Relaxed structures from a DFT study of Cu on Si's site at the Si core of the basal 30° Shockley partial in SiC (P63mc)

They can include metastable forms and reference structures, such as a clean host or a free molecule. Learned potentials proposed many of the starting structures, and made any amorphous part.

The defect in the dipole's cell (C448CuSi447, charge -3), relaxed in r2SCAN:
896
Lattice="19.1785 -20.1684 -0.681 18.2296 20.1684 0.7312 0 0 12.3107" pbc="T T T"
C 20.681 -0.309 0.034
Si 11.869 0.264 0.048
Si 17.15 0.31 0.035
Si 20.825 -2.193 0.133
C 15.392 -0.33 0.09
C 17.268 -17.957 0.188
Si 20.831 -17.333 0.193
C 20.886 -15.443 0.248
Si 19.111 -4.725 0.234
C 19.048 -2.835 0.166
C 24.434 -2.813 0.196
Si 15.495 -2.219 0.196
Si 26.222 -2.138 0.225
C 15.551 -15.435 0.281
Si 19.11 -14.81 0.258
C 19.141 -12.914 0.29
C 24.501 -12.928 0.316
Si 15.583 -12.29 0.322
Si 20.925 -12.288 0.292
C 15.593 -10.404 0.324
C 20.932 -10.4 0.305
Si 17.37 -9.771 0.303
Si 22.715 -9.759 0.326
C 17.363 -7.879 0.287
C 22.707 -7.864 0.322
Si 15.585 -7.26 0.3
Si 20.921 -7.241 0.29
C 15.563 -5.375 0.274
C 20.896 -5.361 0.251
Si 13.785 -4.755 0.313
Si 24.473 -4.686 0.284
C 13.741 -2.862 0.278
Si 10.25 -2.318 0.337
C 13.806 -12.903 0.36
C 10.259 -10.387 0.424
C 26.288 -10.407 0.388
Si 12.037 -9.775 0.374
C 12.034 -7.891 0.356
Si 10.254 -7.286 0.416
Si 26.284 -7.205 0.398
C 10.25 -5.412 0.421
C 26.283 -5.308 0.37
Si 28.071 -9.767 0.454
C 28.068 -7.862 0.481
Si 8.48 -4.785 0.495
Si 29.89 -4.699 0.547
C 8.486 -2.906 0.535
C 31.675 -5.354 0.599
C 29.941 -2.807 0.607
Si 4.997 -2.221 0.649
Si 8.666 0.248 0.592
C 3.219 -2.844 0.665
Si 31.743 -2.188 0.69
C 5.072 -0.327 0.748
C 31.869 -0.295 0.831
Si 3.322 0.313 0.776
Si 35.416 0.32 0.834
Si 30.104 0.342 0.896
C 3.424 2.202 0.872
Si 7.049 2.788 0.938
C 8.846 2.114 0.989
C 30.196 2.242 1.016
Si 33.731 2.843 0.955
C 7.089 4.684 0.997
Si 5.302 5.338 0.965
Si 7.111 7.862 1.043
Si 28.457 2.951 1.12
Si 10.699 5.296 1.124
Si 32.011 5.37 1.063
C 10.69 7.209 1.126
C 28.49 4.824 1.155
Si 26.708 5.42 1.231
C 26.712 7.307 1.232
Si 12.473 7.852 1.208
Si 28.487 7.903 1.168
C 12.466 9.75 1.218
Si 24.927 10.398 1.225
C 24.928 12.283 1.222
Si 12.471 12.923 1.25
C 24.997 2.247 1.302
C 12.497 4.683 1.26
C 23.182 4.754 1.318
Si 16.08 5.348 1.329
Si 21.41 5.367 1.338
C 16.052 7.246 1.285
C 21.383 7.267 1.308
Si 17.83 7.874 1.305
Si 23.157 7.893 1.28
C 17.818 9.766 1.293
C 23.149 9.78 1.264
Si 14.249 10.389 1.263
Si 19.598 10.399 1.292
C 14.255 12.289 1.283
C 19.603 12.294 1.299
Si 17.827 12.915 1.308
Si 23.159 12.908 1.268
C 17.853 14.805 1.339
C 23.174 14.793 1.3
Si 16.079 15.439 1.338
Si 21.409 15.431 1.336
Si 25.083 0.33 1.408
C 14.339 2.189 1.425
C 19.701 2.218 1.431
Si 12.526 2.785 1.356
Si 17.923 2.835 1.429
Si 23.231 2.85 1.355
C 17.863 4.727 1.36
C 16.132 17.333 1.399
Si 17.918 17.964 1.416
C 23.338 -0.301 1.533
Si 19.804 0.318 1.542
C 18.002 19.859 1.493
C 18.048 -0.32 1.586
Si 14.455 0.298 1.603
C 19.93 -17.959 1.718
Si 18.162 -17.329 1.735
C 16.392 -2.846 1.736
C 21.729 -2.824 1.703
Si 18.154 -2.207 1.69
Si 23.512 -2.175 1.687
C 12.661 -0.352 1.696
C 18.215 -15.44 1.791
Si 16.442 -14.807 1.82
Si 21.79 -14.815 1.797
C 21.819 -12.917 1.829
Si 18.25 -12.29 1.834
C 18.26 -10.403 1.841
Si 20.039 -9.766 1.841
C 14.696 -7.88 1.848
C 20.031 -7.875 1.83
Si 18.251 -7.25 1.82
C 18.226 -5.365 1.785
C 23.582 -5.339 1.829
Si 16.445 -4.737 1.795
Si 21.786 -4.712 1.78
Si 12.83 -2.234 1.809
C 16.471 -12.913 1.852
Si 12.922 -12.278 1.91
Si 23.606 -12.292 1.852
C 12.929 -10.396 1.904
C 23.61 -10.399 1.872
Si 14.703 -9.772 1.866
Si 25.394 -9.757 1.917
C 25.389 -7.853 1.926
Si 12.915 -7.266 1.883
Si 23.599 -7.225 1.867
C 12.895 -5.379 1.868
Si 11.115 -4.758 1.944
Si 27.193 -4.659 1.922
C 27.223 -2.762 1.852
Si 9.364 -9.776 1.972
C 9.363 -7.896 1.961
Si 7.589 -7.277 2.021
Si 28.966 -7.225 2.038
C 7.598 -5.399 2.044
C 11.067 -2.831 1.951
C 28.981 -5.332 2.057
Si 5.838 -4.75 2.104
Si 7.664 -2.259 2.117
Si 32.578 -4.721 2.16
C 5.875 -2.855 2.163
C 32.633 -2.826 2.227
Si 2.345 -2.208 2.215
Si 29.042 -2.171 2.151
C 7.825 -0.367 2.195
Si 34.426 -2.2 2.265
C 2.419 -0.313 2.292
Si 0.664 0.319 2.313
Si 6.024 0.288 2.276
Si 27.633 0.556 2.327
C 29.273 -0.308 2.45
C 34.52 -0.306 2.361
Si 32.752 0.328 2.392
C 6.124 2.174 2.444
Si 4.342 2.82 2.429
C 32.843 2.219 2.489
C 4.393 4.712 2.487
Si 9.782 2.727 2.621
Si 31.081 2.857 2.554
C 9.79 4.644 2.627
C 31.126 4.751 2.608
Si 8 5.31 2.56
C 8.008 7.219 2.587
C 27.617 2.378 2.697
Si 29.365 5.414 2.682
C 29.379 7.298 2.697
Si 9.793 7.849 2.655
C 9.788 9.751 2.682
Si 11.57 10.391 2.748
Si 25.844 2.91 2.805
C 25.828 4.796 2.791
Si 13.397 5.328 2.801
Si 24.056 5.391 2.838
C 13.375 7.229 2.762
C 24.044 7.285 2.818
Si 15.156 7.864 2.812
Si 20.497 7.881 2.844
Si 25.82 7.902 2.773
C 15.144 9.758 2.808
C 20.485 9.772 2.829
C 25.815 9.782 2.757
Si 16.926 10.394 2.829
Si 22.263 10.401 2.808
C 11.573 12.294 2.775
C 16.932 12.291 2.842
C 22.267 12.293 2.81
Si 15.152 12.916 2.831
Si 20.495 12.915 2.838
C 11.605 2.135 2.898
C 22.355 2.231 2.928
C 15.19 4.713 2.869
C 20.527 4.738 2.893
Si 18.751 5.358 2.89
C 18.721 7.256 2.85
C 15.179 14.807 2.862
C 20.517 14.803 2.869
Si 18.748 15.436 2.887
C 18.795 17.33 2.944
C 26.066 -0.24 3.006
Si 22.459 0.332 3.045
C 17.034 2.207 2.979
Si 15.242 2.823 2.953
Si 20.584 2.843 2.951
C 15.399 -0.334 3.137
C 20.698 -0.309 3.101
Si 17.15 0.31 3.095
C 19.05 -2.833 3.245
Si 20.824 -2.194 3.218
C 17.268 -17.957 3.264
Si 20.832 -17.333 3.269
C 20.887 -15.443 3.325
Si 19.11 -14.81 3.335
C 15.564 -5.375 3.349
C 20.897 -5.354 3.329
Si 19.11 -4.725 3.313
C 13.742 -2.866 3.335
C 24.454 -2.787 3.272
Si 15.495 -2.221 3.262
Si 26.247 -2.106 3.292
Si 11.792 0.254 3.296
C 15.553 -15.434 3.357
C 13.808 -12.902 3.437
C 19.141 -12.915 3.368
C 24.499 -12.925 3.393
Si 15.584 -12.289 3.399
Si 20.925 -12.289 3.37
C 15.594 -10.403 3.399
C 20.932 -10.4 3.383
Si 12.037 -9.776 3.45
Si 17.37 -9.771 3.38
Si 22.715 -9.76 3.405
C 12.034 -7.891 3.433
C 17.363 -7.879 3.364
C 22.706 -7.864 3.402
Si 15.585 -7.26 3.378
Si 20.921 -7.239 3.367
C 26.283 -5.311 3.45
Si 13.786 -4.757 3.385
Si 24.483 -4.682 3.363
C 10.257 -10.387 3.502
C 26.288 -10.407 3.466
Si 28.071 -9.767 3.532
Si 10.254 -7.288 3.485
Si 26.284 -7.209 3.477
C 10.248 -5.415 3.492
C 28.068 -7.861 3.559
Si 8.477 -4.791 3.584
Si 29.891 -4.702 3.631
C 8.473 -2.916 3.646
Si 10.229 -2.316 3.598
C 31.676 -5.355 3.677
C 3.22 -2.843 3.736
C 29.942 -2.813 3.698
Si 4.998 -2.221 3.719
Si 31.743 -2.187 3.774
C 5.081 -0.326 3.791
Si 3.326 0.312 3.833
Si 8.593 0.263 3.841
C 31.864 -0.294 3.924
Si 35.418 0.321 3.91
C 3.426 2.202 3.947
Si 30.094 0.346 3.989
Si 7.035 2.803 4.023
Si 33.732 2.843 4.031
Si 5.298 5.343 4.043
C 8.811 2.138 4.086
C 30.203 2.24 4.097
C 7.081 4.694 4.076
Si 32.013 5.371 4.14
Si 7.111 7.861 4.12
C 10.216 -0.507 4.16
Si 28.465 2.932 4.214
C 28.49 4.813 4.235
Si 10.7 5.296 4.198
C 10.691 7.209 4.202
Si 28.487 7.903 4.245
C 12.502 4.687 4.331
Si 26.709 5.411 4.311
C 26.711 7.299 4.305
Si 12.474 7.851 4.285
C 12.466 9.75 4.296
C 23.149 9.779 4.341
Si 14.249 10.389 4.34
Si 24.927 10.4 4.302
C 24.929 12.285 4.298
Si 12.472 12.923 4.328
Si 23.158 12.909 4.344
C 24.997 2.269 4.38
Si 12.539 2.795 4.427
Si 23.227 2.859 4.444
C 17.864 4.726 4.437
C 23.182 4.757 4.396
Si 16.079 5.346 4.407
Si 21.409 5.369 4.419
C 16.052 7.245 4.362
C 21.384 7.267 4.386
Si 17.83 7.873 4.382
Si 23.157 7.893 4.359
C 17.818 9.765 4.37
Si 19.598 10.397 4.369
C 14.255 12.288 4.361
C 19.603 12.293 4.377
Si 17.827 12.915 4.386
C 17.853 14.805 4.417
C 23.174 14.794 4.373
Si 16.079 15.439 4.416
Si 21.409 15.432 4.411
Si 25.133 0.373 4.5
C 14.354 2.191 4.497
C 19.702 2.217 4.509
Si 17.921 2.833 4.508
C 16.134 17.333 4.476
Si 17.919 17.964 4.493
C 23.369 -0.283 4.594
Si 19.807 0.319 4.622
C 18.003 19.859 4.571
C 18.04 -0.318 4.66
Si 14.536 0.297 4.666
C 19.932 -17.96 4.795
Si 18.163 -17.331 4.813
C 16.383 -2.841 4.814
C 21.738 -2.817 4.779
Si 18.15 -2.206 4.77
Si 23.52 -2.163 4.774
C 12.844 -0.366 4.753
C 18.215 -15.44 4.868
Si 16.442 -14.807 4.898
Si 21.787 -14.811 4.875
C 16.471 -12.912 4.93
C 21.817 -12.915 4.907
Si 18.25 -12.29 4.912
Si 23.605 -12.292 4.931
C 18.26 -10.402 4.918
Si 14.708 -9.777 4.944
Si 20.039 -9.765 4.918
C 14.706 -7.893 4.926
C 20.03 -7.872 4.907
Si 18.249 -7.249 4.898
Si 23.6 -7.223 4.944
C 12.928 -5.418 4.945
C 18.223 -5.363 4.863
C 23.585 -5.334 4.903
Si 16.441 -4.735 4.874
Si 21.79 -4.708 4.859
C 27.2 -2.731 4.919
Si 12.875 -2.261 4.883
Si 12.923 -12.276 4.987
C 12.93 -10.394 4.982
C 23.61 -10.399 4.95
Si 25.394 -9.758 4.996
C 9.365 -7.888 5.039
C 25.388 -7.853 5.005
Si 12.932 -7.286 4.961
Si 11.155 -4.838 5.018
Si 27.185 -4.649 4.996
C 11.166 -3.008 5.021
Si 9.366 -9.772 5.05
Si 7.588 -7.279 5.1
Si 28.963 -7.223 5.116
C 7.59 -5.404 5.125
C 28.975 -5.327 5.136
Si 5.828 -4.756 5.183
Si 32.581 -4.722 5.238
C 5.843 -2.869 5.242
Si 7.601 -2.251 5.199
Si 29.02 -2.148 5.225
C 32.64 -2.829 5.303
Si 2.352 -2.208 5.292
Si 34.43 -2.2 5.342
C 7.613 -0.358 5.295
C 2.437 -0.313 5.368
C 34.53 -0.307 5.436
Si 0.672 0.318 5.391
Si 5.927 0.304 5.368
C 29.179 -0.267 5.498
Si 32.77 0.33 5.463
C 6.1 2.188 5.524
Si 4.331 2.832 5.509
C 32.848 2.221 5.565
Si 31.088 2.86 5.631
C 4.387 4.72 5.566
Si 8.002 5.31 5.637
Si 9.8 2.74 5.688
C 9.796 4.652 5.704
C 31.128 4.753 5.683
C 8.008 7.22 5.665
Si 9.793 7.849 5.733
C 27.592 2.39 5.755
Si 29.368 5.419 5.756
C 13.374 7.227 5.841
C 29.38 7.302 5.772
Si 25.82 7.904 5.849
C 9.788 9.751 5.76
C 25.816 9.785 5.832
Si 11.569 10.392 5.825
C 10.242 -0.515 5.901
Si 25.831 2.926 5.897
C 15.188 4.712 5.949
C 25.824 4.806 5.869
Si 13.395 5.324 5.882
Si 24.053 5.396 5.922
C 18.721 7.256 5.928
C 24.042 7.289 5.896
Si 15.155 7.864 5.89
Si 20.497 7.882 5.923
C 15.144 9.757 5.885
C 20.486 9.773 5.906
Si 16.926 10.393 5.906
Si 22.264 10.402 5.885
C 11.571 12.296 5.852
C 16.933 12.29 5.92
C 22.268 12.294 5.887
Si 15.153 12.915 5.909
Si 20.496 12.915 5.916
C 15.181 14.806 5.94
C 20.518 14.804 5.947
C 25.957 -0.265 6.04
C 11.636 2.154 5.957
C 22.359 2.233 6.007
Si 15.239 2.821 6.032
Si 20.586 2.843 6.033
C 20.528 4.738 5.97
Si 18.751 5.358 5.968
Si 18.749 15.437 5.965
C 18.798 17.332 6.022
Si 22.476 0.334 6.132
Si 27.601 0.567 6.113
C 17.032 2.207 6.059
C 15.391 -0.329 6.244
C 20.71 -0.307 6.171
Si 11.868 0.265 6.204
Si 17.148 0.311 6.19
C 17.268 -17.957 6.343
Si 20.831 -17.333 6.349
C 19.054 -2.831 6.319
Si 20.83 -2.192 6.301
C 15.552 -15.435 6.436
C 20.886 -15.443 6.403
Si 19.11 -14.81 6.413
C 19.141 -12.914 6.445
Si 20.925 -12.288 6.448
C 17.362 -7.879 6.442
Si 20.921 -7.238 6.444
C 15.563 -5.375 6.429
C 20.899 -5.352 6.404
Si 19.111 -4.723 6.39
Si 24.479 -4.682 6.446
C 13.741 -2.862 6.433
C 24.44 -2.793 6.354
Si 15.495 -2.218 6.352
Si 26.22 -2.109 6.388
C 13.806 -12.903 6.516
C 24.501 -12.929 6.471
Si 15.583 -12.29 6.478
C 15.593 -10.403 6.48
C 20.933 -10.399 6.46
C 26.288 -10.407 6.543
Si 12.037 -9.775 6.529
Si 17.37 -9.771 6.458
Si 22.715 -9.759 6.482
C 12.034 -7.89 6.511
C 22.707 -7.862 6.478
Si 15.585 -7.26 6.456
C 26.282 -5.307 6.524
Si 13.785 -4.755 6.468
Si 10.25 -2.318 6.493
C 10.259 -10.386 6.58
Si 28.071 -9.767 6.609
C 28.068 -7.861 6.637
Si 10.254 -7.286 6.572
Si 26.284 -7.206 6.554
C 10.25 -5.412 6.577
Si 8.479 -4.785 6.651
Si 29.891 -4.697 6.705
C 8.486 -2.906 6.691
Si 8.666 0.248 6.747
C 31.675 -5.354 6.754
C 3.219 -2.844 6.82
C 29.945 -2.806 6.762
Si 4.996 -2.221 6.805
Si 31.748 -2.189 6.844
C 5.072 -0.327 6.903
Si 3.322 0.313 6.931
C 31.886 -0.296 6.982
Si 35.416 0.32 6.989
C 3.424 2.202 7.027
Si 30.132 0.341 7.053
C 8.846 2.114 7.145
Si 7.049 2.787 7.093
Si 33.732 2.843 7.111
Si 5.302 5.338 7.12
C 30.203 2.244 7.168
C 7.089 4.684 7.152
Si 32.012 5.371 7.219
Si 7.111 7.862 7.198
Si 28.468 2.964 7.287
C 28.493 4.833 7.307
Si 10.699 5.296 7.279
C 10.69 7.209 7.281
Si 28.488 7.904 7.322
C 12.497 4.683 7.415
Si 26.71 5.426 7.389
C 16.051 7.246 7.439
C 26.713 7.311 7.377
Si 12.473 7.852 7.363
Si 23.156 7.894 7.439
C 12.466 9.75 7.373
C 17.818 9.766 7.447
C 23.149 9.78 7.419
Si 14.249 10.389 7.418
Si 19.598 10.399 7.446
Si 24.927 10.398 7.381
C 14.255 12.289 7.438
C 24.929 12.283 7.377
Si 12.472 12.924 7.406
Si 23.159 12.908 7.424
C 24.999 2.261 7.457
Si 12.526 2.785 7.511
Si 23.232 2.854 7.536
C 17.863 4.727 7.514
C 23.181 4.758 7.475
Si 16.08 5.348 7.484
Si 21.41 5.368 7.5
C 21.383 7.269 7.464
Si 17.83 7.874 7.46
C 19.603 12.294 7.454
Si 17.827 12.915 7.463
C 17.853 14.805 7.494
C 23.174 14.793 7.455
Si 16.079 15.439 7.494
Si 21.409 15.431 7.491
Si 25.098 0.348 7.641
C 14.339 2.19 7.58
C 19.701 2.219 7.584
Si 17.924 2.835 7.584
C 16.133 17.334 7.554
Si 17.919 17.964 7.571
C 18.003 19.859 7.648
C 18.052 -0.32 7.729
C 23.348 -0.292 7.691
Si 19.813 0.32 7.699
Si 18.157 -2.206 7.848
Si 14.455 0.298 7.758
C 19.929 -17.959 7.873
Si 18.161 -17.33 7.891
C 18.214 -15.44 7.946
C 18.226 -5.364 7.939
Si 21.789 -4.707 7.94
C 16.393 -2.845 7.89
C 21.734 -2.819 7.86
Si 23.516 -2.162 7.866
C 12.661 -0.352 7.851
Si 16.442 -14.808 7.976
Si 21.79 -14.815 7.952
C 16.471 -12.913 8.008
C 21.819 -12.917 7.984
Si 18.25 -12.29 7.989
Si 23.606 -12.292 8.008
C 18.26 -10.403 7.996
C 23.61 -10.399 8.027
Si 14.702 -9.772 8.022
Si 20.039 -9.766 7.995
C 14.695 -7.88 8.003
C 20.031 -7.874 7.983
Si 12.915 -7.266 8.039
Si 18.251 -7.249 7.975
Si 23.6 -7.221 8.023
C 12.895 -5.378 8.024
C 23.584 -5.334 7.983
Si 16.446 -4.737 7.95
C 27.22 -2.751 7.993
Si 12.83 -2.234 7.964
Si 12.921 -12.278 8.066
C 12.929 -10.396 8.06
Si 9.364 -9.776 8.128
Si 25.394 -9.756 8.073
C 9.363 -7.896 8.116
C 25.388 -7.852 8.081
Si 11.115 -4.758 8.099
Si 27.195 -4.65 8.072
C 11.067 -2.831 8.107
Si 7.59 -7.277 8.176
Si 28.967 -7.224 8.194
C 7.598 -5.399 8.2
C 28.982 -5.332 8.212
Si 5.838 -4.75 8.26
Si 32.578 -4.721 8.316
C 5.875 -2.855 8.318
Si 7.664 -2.259 8.272
Si 29.041 -2.163 8.304
C 32.634 -2.826 8.383
Si 2.345 -2.208 8.37
Si 34.426 -2.2 8.421
C 7.825 -0.367 8.351
C 2.419 -0.313 8.447
Si 6.024 0.288 8.432
C 34.522 -0.306 8.517
Si 0.663 0.319 8.47
Si 27.651 0.541 8.462
C 29.3 -0.301 8.593
Si 32.755 0.327 8.551
C 6.124 2.174 8.599
C 32.843 2.219 8.645
Si 4.342 2.82 8.584
C 4.393 4.712 8.643
Si 31.082 2.856 8.712
Si 8.001 5.31 8.716
C 8.008 7.219 8.742
C 27.62 2.371 8.837
Si 9.782 2.727 8.776
C 9.791 4.644 8.782
C 31.124 4.751 8.763
Si 29.362 5.413 8.843
Si 9.793 7.85 8.81
C 9.788 9.751 8.838
C 25.838 4.816 8.929
C 13.375 7.229 8.917
C 29.377 7.299 8.853
Si 25.819 7.899 8.928
C 25.816 9.781 8.911
Si 11.57 10.392 8.903
C 11.573 12.294 8.93
C 26.146 -0.286 9.007
Si 25.832 2.914 8.992
C 15.19 4.713 9.024
C 20.522 4.74 9.048
Si 13.398 5.328 8.956
Si 18.75 5.358 9.045
Si 24.059 5.392 9.001
C 18.718 7.257 9.005
C 24.043 7.29 8.973
Si 15.156 7.865 8.967
Si 20.494 7.885 9
C 15.144 9.758 8.963
C 20.484 9.775 8.983
Si 16.926 10.394 8.984
Si 22.263 10.401 8.963
C 16.933 12.291 8.997
C 22.267 12.293 8.965
Si 15.152 12.916 8.986
Si 20.495 12.914 8.993
C 15.179 14.807 9.018
C 20.516 14.803 9.025
Si 18.748 15.436 9.043
C 11.606 2.135 9.053
C 17.036 2.206 9.133
C 22.349 2.231 9.084
Si 15.244 2.822 9.107
Si 20.59 2.84 9.11
C 18.795 17.33 9.1
C 20.687 -0.303 9.241
Si 17.155 0.309 9.247
Si 22.483 0.325 9.248
C 15.402 -0.334 9.289
C 17.268 -17.957 9.42
Si 20.832 -17.333 9.424
C 19.051 -2.832 9.399
C 24.451 -2.783 9.425
Si 15.496 -2.222 9.416
Si 20.831 -2.185 9.385
Si 26.228 -2.048 9.45
C 15.551 -15.435 9.514
C 20.887 -15.443 9.481
Si 19.11 -14.81 9.49
C 19.141 -12.915 9.523
C 24.499 -12.925 9.549
Si 20.925 -12.289 9.525
C 20.932 -10.4 9.537
Si 17.37 -9.771 9.535
C 17.363 -7.88 9.518
Si 15.585 -7.26 9.533
Si 20.921 -7.24 9.521
C 15.564 -5.376 9.504
C 20.896 -5.359 9.48
Si 13.786 -4.757 9.54
Si 19.112 -4.722 9.468
Si 24.483 -4.666 9.521
C 13.742 -2.866 9.489
Si 11.793 0.254 9.451
C 13.807 -12.903 9.593
Si 15.583 -12.29 9.554
C 15.593 -10.404 9.555
C 26.288 -10.407 9.62
Si 12.036 -9.776 9.605
Si 22.715 -9.76 9.559
C 12.034 -7.891 9.589
C 22.706 -7.865 9.555
Si 10.254 -7.288 9.64
Si 26.284 -7.204 9.631
C 10.248 -5.415 9.647
C 26.284 -5.307 9.6
C 10.258 -10.387 9.658
Si 28.07 -9.767 9.687
C 28.068 -7.861 9.713
Si 8.477 -4.791 9.739
C 31.675 -5.355 9.832
Si 29.89 -4.7 9.786
C 8.474 -2.916 9.801
Si 10.23 -2.316 9.753
C 3.22 -2.843 9.892
C 29.94 -2.811 9.853
Si 4.998 -2.221 9.874
Si 31.74 -2.187 9.93
C 5.081 -0.326 9.947
Si 3.326 0.312 9.988
Si 8.593 0.263 9.997
C 31.864 -0.295 10.083
Si 30.093 0.346 10.149
Si 35.417 0.321 10.068
C 3.426 2.202 10.102
C 8.811 2.138 10.241
Si 7.035 2.803 10.178
Si 33.731 2.842 10.188
C 7.081 4.694 10.231
Si 5.298 5.343 10.198
C 10.217 -0.506 10.315
C 30.203 2.239 10.254
Si 32.011 5.37 10.296
Si 7.111 7.862 10.276
Si 28.454 2.915 10.367
C 28.485 4.804 10.391
Si 10.701 5.296 10.353
C 10.691 7.209 10.358
Si 12.474 7.851 10.44
Si 28.484 7.902 10.401
C 24.978 2.401 10.507
C 12.502 4.687 10.487
Si 26.704 5.408 10.467
C 16.051 7.245 10.518
C 21.375 7.278 10.541
C 26.711 7.301 10.461
Si 17.829 7.874 10.538
Si 23.154 7.893 10.514
C 12.466 9.75 10.451
C 17.818 9.766 10.525
C 23.149 9.781 10.497
Si 14.249 10.389 10.496
Si 19.598 10.399 10.525
Si 24.927 10.398 10.458
C 14.255 12.289 10.516
C 19.603 12.294 10.532
C 24.929 12.284 10.454
Si 12.472 12.923 10.483
Si 17.827 12.915 10.541
Si 23.159 12.908 10.499
C 23.174 14.794 10.528
Cu 25.127 0.359 10.636
Si 12.54 2.795 10.583
Si 23.249 2.869 10.591
C 17.862 4.726 10.593
C 23.16 4.783 10.55
Si 16.08 5.346 10.562
Si 21.404 5.38 10.573
C 17.853 14.805 10.572
Si 16.079 15.439 10.572
Si 21.409 15.431 10.567
C 16.133 17.333 10.632
Si 17.918 17.964 10.649
C 14.356 2.191 10.652
C 19.7 2.217 10.664
Si 17.923 2.832 10.663
C 18.002 19.859 10.728
C 18.037 -0.319 10.814
C 23.232 -0.337 10.765
Si 14.539 0.296 10.82
Si 19.809 0.315 10.774
C 21.727 -2.842 10.937
Si 18.15 -2.207 10.924
Si 23.519 -2.121 10.923
C 12.846 -0.366 10.908
C 19.932 -17.96 10.951
Si 18.163 -17.331 10.968
C 18.215 -15.44 11.024
Si 21.787 -14.811 11.03
C 18.223 -5.365 11.017
Si 16.442 -4.736 11.029
Si 21.784 -4.71 11.015
C 16.382 -2.842 10.969
Si 12.876 -2.261 11.038
Si 16.442 -14.808 11.053
C 16.471 -12.912 11.085
C 21.817 -12.915 11.062
Si 12.921 -12.278 11.142
Si 18.25 -12.29 11.067
Si 23.605 -12.292 11.086
C 12.929 -10.396 11.137
C 18.26 -10.403 11.074
C 23.61 -10.399 11.105
Si 14.707 -9.778 11.099
Si 20.039 -9.766 11.073
C 14.707 -7.893 11.081
C 20.03 -7.874 11.062
Si 12.932 -7.286 11.116
Si 18.25 -7.25 11.052
Si 23.6 -7.222 11.097
C 12.928 -5.418 11.101
C 23.583 -5.34 11.055
Si 27.187 -4.646 11.145
C 27.206 -2.745 11.069
Si 9.365 -9.772 11.206
Si 25.394 -9.757 11.15
C 9.365 -7.888 11.195
C 25.389 -7.853 11.159
Si 11.156 -4.838 11.173
C 11.167 -3.008 11.176
Si 7.588 -7.279 11.255
Si 28.964 -7.224 11.271
C 7.59 -5.404 11.28
C 28.976 -5.331 11.29
Si 5.828 -4.756 11.338
Si 32.579 -4.722 11.393
C 5.843 -2.869 11.397
Si 7.602 -2.251 11.354
Si 2.352 -2.208 11.448
Si 29.007 -2.149 11.379
C 32.637 -2.829 11.459
Si 34.427 -2.2 11.498
C 7.614 -0.357 11.451
C 2.437 -0.313 11.524
Si 0.672 0.318 11.546
Si 5.927 0.303 11.523
C 34.526 -0.306 11.594
Si 32.763 0.328 11.623
C 29.16 -0.266 11.653
C 6.1 2.188 11.68
C 32.846 2.22 11.723
Si 4.331 2.832 11.664
C 4.387 4.72 11.721
Si 9.801 2.74 11.843
Si 31.084 2.857 11.787
C 31.125 4.752 11.84
Si 8.002 5.31 11.793
C 8.008 7.22 11.82
C 27.58 2.372 11.911
C 9.796 4.652 11.859
Si 29.362 5.413 11.911
C 29.378 7.298 11.928
Si 9.793 7.849 11.888
C 9.788 9.751 11.915
Si 25.808 2.909 12.003
C 25.829 4.815 12.037
Si 13.395 5.324 12.037
C 13.374 7.227 11.996
Si 15.155 7.864 12.045
Si 25.819 7.899 12.006
C 15.144 9.757 12.041
C 25.817 9.783 11.989
Si 11.57 10.392 11.981
Si 22.264 10.402 12.041
C 11.572 12.295 12.007
C 22.268 12.294 12.043
C 10.243 -0.515 12.056
C 11.637 2.154 12.112
C 15.188 4.712 12.105
C 20.523 4.74 12.125
Si 18.75 5.358 12.123
Si 24.056 5.394 12.067
C 18.719 7.257 12.083
C 24.042 7.291 12.052
Si 20.494 7.885 12.078
C 20.485 9.775 12.063
Si 16.926 10.393 12.062
C 16.933 12.291 12.075
Si 15.152 12.915 12.064
Si 20.496 12.915 12.071
C 15.18 14.806 12.095
C 20.518 14.804 12.102
Si 18.749 15.437 12.12
Si 22.461 0.323 12.25
C 17.033 2.206 12.215
C 22.354 2.233 12.157
Si 15.24 2.821 12.188
Si 20.591 2.842 12.183
C 18.798 17.332 12.177
C 26.008 -0.366 12.319
Si 27.554 0.544 12.259
